Relaxed crystal structures

Ba2(AsO4)F (P4/nmm), relaxed in r2SCAN:
{"group": "P4/nmm", "origin": 2, "cell": {"a": 8.166, "c": 5.034}, "sites": [["Ba", "4d", 0, 0, 0], ["As", "2b", 0.75, 0.25, 0.5], ["O", "8i", 0.25, 0.5815, 0.3057], ["F", "2c", 0.25, 0.25, 0.9289]]}

Ba2(AsO4)F (P21/c), relaxed in r2SCAN:
{"group": "P2_1/c", "cell": {"a": 9.831, "b": 8.377, "c": 7.591, "beta": 109.48}, "sites": [["Ba", "4e", 0.1034, 0.162, 0.4011], ["Ba", "4e", 0.4903, 0.6225, 0.2347], ["As", "4e", 0.2058, 0.5658, 0.4648], ["O", "4e", 0.2152, 0.4286, 0.6335], ["O", "4e", 0.1473, 0.4667, 0.2569], ["O", "4e", 0.3794, 0.6279, 0.5118], ["O", "4e", 0.0977, 0.7225, 0.4568], ["F", "4e", 0.3953, 0.3648, 0.042]]}

Ba2(AsO4)F (C2/m), relaxed in r2SCAN:
{"group": "C2/m", "cell": {"a": 9.926, "b": 5.801, "c": 9.314, "beta": 93.8}, "sites": [["Ba", "2a", 0, 0, 0], ["Ba", "2c", 0, 0, 0.5], ["Ba", "4i", 0.6785, 0, 0.2778], ["As", "4i", 0.3406, 0, 0.1806], ["O", "4i", 0.3389, 0, 0.9991], ["O", "4i", 0.1797, 0, 0.2275], ["O", "8j", 0.4258, 0.2372, 0.2454], ["F", "4f", 0.25, 0.25, 0.5]]}

Ba2(AsO4)F (C2/m), relaxed in r2SCAN:
{"group": "C2/m", "cell": {"a": 14.029, "b": 5.701, "c": 7.621, "beta": 116.92}, "sites": [["Ba", "4i", 0.175, 0, 0.0889], ["Ba", "4i", 0.5513, 0, 0.3135], ["As", "4i", 0.1691, 0, 0.6462], ["O", "4i", 0.1568, 0, 0.4159], ["O", "4i", 0.2989, 0, 0.821], ["O", "8j", 0.1174, 0.2468, 0.6934], ["F", "4g", 0, 0.241, 0]]}

Sr2O(SO4) (C2/m), relaxed in r2SCAN:
{"group": "C2/m", "cell": {"a": 13.262, "b": 5.665, "c": 7.157, "beta": 113.6}, "sites": [["Sr", "4i", 0.1502, 0, 0.113], ["Sr", "4i", 0.5098, 0, 0.2553], ["S", "4i", 0.1743, 0, 0.6448], ["O", "4i", 0.0946, 0, 0.4308], ["O", "4i", 0.2875, 0, 0.6533], ["O", "8j", 0.1593, 0.2142, 0.7534], ["O", "4g", 0, 0.2513, 0]]}

Ba2(AsO4)F (Pnnm), relaxed in r2SCAN:
{"group": "Pnnm", "cell": {"a": 12.843, "b": 7.628, "c": 5.675}, "sites": [["Ba", "4g", 0.1728, 0.9631, 0], ["Ba", "4g", 0.4653, 0.7696, 0], ["As", "4g", 0.1664, 0.5024, 0], ["O", "4g", 0.1316, 0.2891, 0], ["O", "4g", 0.298, 0.5308, 0], ["O", "8h", 0.1228, 0.5969, 0.2503], ["F", "4e", 0, 0, 0.2391]]}

Ba2(AsO4)F (I-42d), relaxed in r2SCAN:
{"group": "I-42d", "cell": {"a": 8.211, "c": 8.652}, "sites": [["Ba", "8d", 0.1744, 0.25, 0.125], ["As", "4b", 0, 0, 0.5], ["O", "16e", 0.4585, 0.1684, 0.356], ["F", "4a", 0, 0, 0]]}

Ba2(AsO4)F (C2/m), relaxed in r2SCAN:
{"group": "C2/m", "cell": {"a": 14.488, "b": 5.816, "c": 32.09, "beta": 99.79}, "sites": [["Ba", "4i", 0.1593, 0, 0.0192], ["Ba", "4i", 0.4762, 0, 0.0675], ["Ba", "4i", 0.7817, 0, 0.1135], ["Ba", "4i", 0.1035, 0, 0.1477], ["Ba", "4i", 0.2796, 0, 0.2689], ["Ba", "4i", 0.76, 0, 0.4225], ["Ba", "4i", 0.5835, 0, 0.3008], ["Ba", "4i", 0.972, 0, 0.2357], ["Ba", "4i", 0.0648, 0, 0.4547], ["Ba", "4i", 0.4552, 0, 0.3914], ["As", "4i", 0.4006, 0, 0.1708], ["As", "4i", 0.6749, 0, 0.2085], ["As", "4i", 0.8822, 0, 0.3311], ["As", "4i", 0.157, 0, 0.3602], ["As", "4i", 0.3625, 0, 0.4856], ["O", "4i", 0.2826, 0, 0.1575], ["O", "4i", 0.4319, 0, 0.2244], ["O", "8j", 0.4409, 0.2418, 0.1499], ["O", "4i", 0.793, 0, 0.2209], ["O", "4i", 0.6409, 0, 0.156], ["O", "8j", 0.6323, 0.2387, 0.2293], ["O", "4i", 0.7643, 0, 0.3204], ["O", "4i", 0.9173, 0, 0.3844], ["O", "8j", 0.9248, 0.238, 0.3101], ["O", "4i", 0.2749, 0, 0.3721], ["O", "4i", 0.1227, 0, 0.3071], ["O", "8j", 0.1141, 0.2382, 0.381], ["O", "4i", 0.2448, 0, 0.4737], ["O", "4i", 0.3963, 0, 0.5389], ["O", "8j", 0.4056, 0.238, 0.465], ["F", "4g", 0, 0.2523, 0], ["F", "8j", 0.8189, 0.2511, 0.0477], ["F", "8j", 0.6261, 0.2549, 0.0818]]}

Ba2(AsO4)F (C2/m), relaxed in r2SCAN:
{"group": "C2/m", "cell": {"a": 14.5, "b": 5.791, "c": 19.264, "beta": 97.93}, "sites": [["Ba", "4i", 0.8592, 0, 0.0434], ["Ba", "4i", 0.5802, 0, 0.1115], ["Ba", "4i", 0.2813, 0, 0.1711], ["Ba", "4i", 0.189, 0, 0.3733], ["Ba", "4i", 0.9056, 0, 0.425], ["Ba", "4i", 0.4736, 0, 0.3169], ["As", "4i", 0.0014, 0, 0.2101], ["As", "4i", 0.7517, 0, 0.2722], ["As", "4i", 0.6273, 0, 0.4753], ["O", "4i", 0.1097, 0, 0.1874], ["O", "4i", 0.0064, 0, 0.2988], ["O", "8j", 0.9466, 0.2422, 0.1751], ["O", "4i", 0.6428, 0, 0.2937], ["O", "4i", 0.7493, 0, 0.1849], ["O", "8j", 0.809, 0.2394, 0.3064], ["O", "4i", 0.7379, 0, 0.4576], ["O", "4i", 0.6278, 0, 0.5633], ["O", "8j", 0.5705, 0.2389, 0.4403], ["F", "4g", 0, 0.2519, 0], ["F", "8j", 0.7117, 0.2558, 0.0621]]}

Ba2(AsO4)F (P21/c), relaxed in r2SCAN+rVV10:
{"group": "P2_1/c", "cell": {"a": 9.822, "b": 7.986, "c": 7.651, "beta": 108.3}, "sites": [["Ba", "4e", 0.1041, 0.1522, 0.4017], ["Ba", "4e", 0.4997, 0.617, 0.2419], ["As", "4e", 0.2053, 0.5782, 0.4593], ["O", "4e", 0.2069, 0.4402, 0.6289], ["O", "4e", 0.1561, 0.4675, 0.2593], ["O", "4e", 0.3798, 0.6397, 0.5095], ["O", "4e", 0.0974, 0.7449, 0.4399], ["F", "4e", 0.3896, 0.3655, 0.0343]]}

Ba2(AsO4)F (C2/m), relaxed in r2SCAN+rVV10:
{"group": "C2/m", "cell": {"a": 14.436, "b": 5.782, "c": 31.832, "beta": 99.93}, "sites": [["Ba", "4i", 0.1594, 0, 0.0188], ["Ba", "4i", 0.4765, 0, 0.068], ["Ba", "4i", 0.7809, 0, 0.1138], ["Ba", "4i", 0.1018, 0, 0.1475], ["Ba", "4i", 0.2786, 0, 0.2684], ["Ba", "4i", 0.7595, 0, 0.4225], ["Ba", "4i", 0.5818, 0, 0.3004], ["Ba", "4i", 0.9714, 0, 0.2355], ["Ba", "4i", 0.0641, 0, 0.4546], ["Ba", "4i", 0.455, 0, 0.3913], ["As", "4i", 0.3999, 0, 0.1711], ["As", "4i", 0.673, 0, 0.2079], ["As", "4i", 0.8813, 0, 0.3309], ["As", "4i", 0.156, 0, 0.36], ["As", "4i", 0.3626, 0, 0.4857], ["O", "4i", 0.2813, 0, 0.1584], ["O", "4i", 0.4325, 0, 0.2251], ["O", "8j", 0.4399, 0.2429, 0.15], ["O", "4i", 0.7916, 0, 0.2197], ["O", "4i", 0.6371, 0, 0.155], ["O", "8j", 0.6309, 0.24, 0.229], ["O", "4i", 0.763, 0, 0.3199], ["O", "4i", 0.9169, 0, 0.3846], ["O", "8j", 0.9241, 0.239, 0.3098], ["O", "4i", 0.2744, 0, 0.3719], ["O", "4i", 0.1212, 0, 0.3064], ["O", "8j", 0.113, 0.2393, 0.3809], ["O", "4i", 0.2443, 0, 0.4737], ["O", "4i", 0.3971, 0, 0.5393], ["O", "8j", 0.4057, 0.2391, 0.4649], ["F", "4g", 0, 0.2523, 0], ["F", "8j", 0.8188, 0.2517, 0.0482], ["F", "8j", 0.6266, 0.2551, 0.0816]]}

Ba2(AsO4)F (Pbcm), relaxed in r2SCAN:
{"group": "Pbcm", "cell": {"a": 5.13, "b": 14.058, "c": 7.946}, "sites": [["Ba", "4c", 0.2275, 0.25, 0], ["Ba", "4d", 0.1924, 0.5456, 0.25], ["As", "4d", 0.2444, 0.8574, 0.25], ["O", "4d", 0.1559, 0.741, 0.25], ["O", "4d", 0.4266, 0.3657, 0.25], ["O", "8e", 0.1149, 0.5924, 0.576], ["F", "4d", 0.3144, 0.1221, 0.25]]}

Ba2(AsO4)F (Pbcm), relaxed in r2SCAN+rVV10:
{"group": "Pbcm", "cell": {"a": 5.075, "b": 14.008, "c": 7.913}, "sites": [["Ba", "4c", 0.2282, 0.25, 0], ["Ba", "4d", 0.1937, 0.5456, 0.25], ["As", "4d", 0.2468, 0.8577, 0.25], ["O", "4d", 0.1598, 0.7407, 0.25], ["O", "4d", 0.4208, 0.3662, 0.25], ["O", "8e", 0.1166, 0.5921, 0.5751], ["F", "4d", 0.3132, 0.1216, 0.25]]}
